Relaxed structures from a DFT study of rutile TiO2; (110) film clamped to the lattice of MoO2

They can include metastable forms, forms that only their symmetry keeps from distorting, and reference structures, such as a clean host or a free molecule. Many lattices were held, and may come from another functional. Learned potentials proposed many of the starting structures, and made any amorphous part.

A crystal, started in the rutile structure (TiO2), loosely relaxed in PBEsol while clamped as a (110) film:
{"group": "Imm2", "cell": {"a": 6.576, "b": 11.093, "c": 6.853}, "sites": [["O", "2a", 0, 0, 0.187], ["O", "2a", 0, 0, 0.8061], ["O", "2b", 0, 0.5, 0.1955], ["O", "2b", 0, 0.5, 0.808], ["O", "4d", 0, 0.2479, 0.1903], ["O", "4d", 0, 0.2519, 0.8022], ["O", "8e", 0.1956, 0.3749, 0.4993], ["O", "8e", 0.1956, 0.1241, 0.4974], ["Ti", "2a", 0, 0, 0.456], ["Ti", "2b", 0, 0.5, 0.5396], ["Ti", "4d", 0, 0.1255, 0.9845], ["Ti", "4d", 0, 0.2493, 0.5201], ["Ti", "4d", 0, 0.3742, 0.0208]]}

A crystal, started in the rutile structure (TiO2), relaxed in PBEsol while clamped as a (110) film:
{"group": "Imma", "cell": {"a": 6.568, "b": 11.093, "c": 6.853}, "sites": [["O", "8f", 0.1958, 0, 0], ["O", "8h", 0, 0.1223, 0.6948], ["O", "8h", 0, 0.1265, 0.309], ["O", "8i", 0.1953, 0.25, 0.0013], ["Ti", "4b", 0, 0, 0.5], ["Ti", "4e", 0, 0.25, 0.5294], ["Ti", "8h", 0, 0.1245, 0.0361]]}

A crystal, started in the rutile structure (TiO2), relaxed in r2SCAN+rVV10 while clamped as a (110) film:
{"group": "Imma", "cell": {"a": 6.558, "b": 11.122, "c": 6.856}, "sites": [["O", "8f", 0.1958, 0, 0], ["O", "8h", 0, 0.1225, 0.6949], ["O", "8h", 0, 0.1262, 0.3088], ["O", "8i", 0.1953, 0.25, 0.0017], ["Ti", "4b", 0, 0, 0.5], ["Ti", "4e", 0, 0.25, 0.5299], ["Ti", "8h", 0, 0.1246, 0.0359]]}

A crystal, started in the rutile structure (TiO2), relaxed in LDA while clamped as a (110) film:
{"group": "Imma", "cell": {"a": 6.507, "b": 11.032, "c": 6.808}, "sites": [["O", "8f", 0.1963, 0, 0], ["O", "8h", 0, 0.1221, 0.6962], ["O", "8h", 0, 0.1268, 0.3089], ["O", "8i", 0.1959, 0.25, 0.0008], ["Ti", "4b", 0, 0, 0.5], ["Ti", "4e", 0, 0.25, 0.5297], ["Ti", "8h", 0, 0.1246, 0.0351]]}
